Relaxed structures: P4/mbm YB4(100) on P4/mmm MnPt(110)

1 cell of YB4(100) on 2 of MnPt(110), with [001] along [1-10]; the film is strained by +2.8% and −0.4% in the plane and −0.4% along its normal. The learned potential PET-MAD placed the film on the substrate, for up to three pairs of terminations. DFT then relaxed up to 6 Å on each side of the interface, with the rest of the substrate held and the rest of the film rigid, and the same atoms of each slab alone.

The interface (32 B, 12 Mn, 12 Pt and 8 Y atoms), relaxed in r2SCAN+rVV10:
64
Lattice="0 3.9959 0 -7.2976 0 0 0 0 38.4" pbc="T T F"
Pt -5.473 0 6.798
Pt -1.824 0 6.798
Mn -3.649 1.998 6.798
Mn 0 1.998 6.798
Mn -3.649 0 8.796
Mn 0 0 8.796
Pt -5.473 1.998 8.796
Pt -1.824 1.998 8.796
Pt -5.473 0 10.794
Pt -1.824 0 10.794
Mn -3.649 1.998 10.794
Mn 0 1.998 10.794
Mn -3.652 0.003 12.761
Mn 0 0.004 12.832
Pt -5.461 2 12.788
Pt -1.836 2 12.795
Pt -5.377 0.004 14.764
Pt -1.932 0.003 14.793
Mn -0.006 2.005 14.775
Mn -3.604 2.003 14.939
Mn -0.031 0.017 16.401
Pt -5.459 2 16.835
Mn -3.568 3.995 17.066
Pt -1.434 2.019 17.314
B -4.669 2 18.8
Y -6.629 0.002 18.976
B -1.349 2.002 19.449
B -3.076 2 19.729
B -4.315 0.817 20.035
B -4.316 3.182 20.034
B -5.595 2 20.364
B -0.069 1.999 20.655
Y -2.073 0.003 21.326
B -4.083 2.001 21.309
Y -5.687 0.005 22.337
B -0.443 2 22.337
B -3.714 2.006 22.991
B -1.98 2.002 23.324
B -0.714 0.812 23.588
B -0.715 3.187 23.588
B -6.742 2.004 23.854
B -5.009 2.023 24.198
B -0.98 1.994 24.836
Y -3.022 0.005 24.881
Y -6.673 0.005 25.832
B -4.63 1.993 25.875
B -1.358 2.021 26.515
B -3.088 2.012 26.851
B -4.355 0.814 27.123
B -4.358 3.192 27.125
B -5.624 2.002 27.383
B -0.049 2.006 27.744
Y -2.03 0.012 28.41
B -4.089 2.004 28.352
Y -5.769 0.005 29.403
B -0.467 2.006 29.413
B -3.732 2.009 30.05
B -2.001 2.005 30.318
B -0.721 0.821 30.704
B -0.719 3.191 30.705
B -6.774 2.006 31.026
B -5.069 2.006 31.062
Y -2.931 0.011 31.846
B -1.137 2.006 31.884

The strained slab of P4/mbm YB4(100) alone (32 B and 8 Y atoms), relaxed in r2SCAN+rVV10:
40
Lattice="0 3.9959 0 -7.2976 0 0 0 0 26.88" pbc="T T F"
B -5.386 0.571 6.894
Y -7.126 2.569 6.909
B -3.703 0.571 7.772
B -2.006 0.571 7.763
B -4.959 1.752 8.082
B -4.959 3.386 8.083
B -6.224 0.571 8.475
B -0.646 0.57 8.758
B -4.709 0.572 9.38
Y -2.692 2.568 9.356
B -1.016 0.568 10.434
Y -6.284 2.571 10.393
B -4.304 0.574 11.066
B -2.578 0.569 11.42
B -1.309 1.753 11.663
B -1.308 3.377 11.663
B -0.037 0.572 11.95
B -5.6 0.59 12.281
B -1.571 0.561 12.919
Y -3.614 2.568 12.964
Y -7.265 2.568 13.916
B -5.221 0.56 13.959
B -1.949 0.589 14.598
B -3.68 0.579 14.934
B -4.949 1.759 15.208
B -4.946 3.377 15.207
B -6.215 0.569 15.466
B -0.64 0.573 15.827
B -4.68 0.572 16.435
Y -2.622 2.575 16.493
B -1.058 0.574 17.497
Y -6.36 2.568 17.486
B -4.324 0.576 18.133
B -2.592 0.572 18.401
B -1.31 1.758 18.788
B -1.312 3.385 18.787
B -5.66 0.573 19.145
B -0.067 0.573 19.109
Y -3.522 2.574 19.929
B -1.728 0.574 19.967
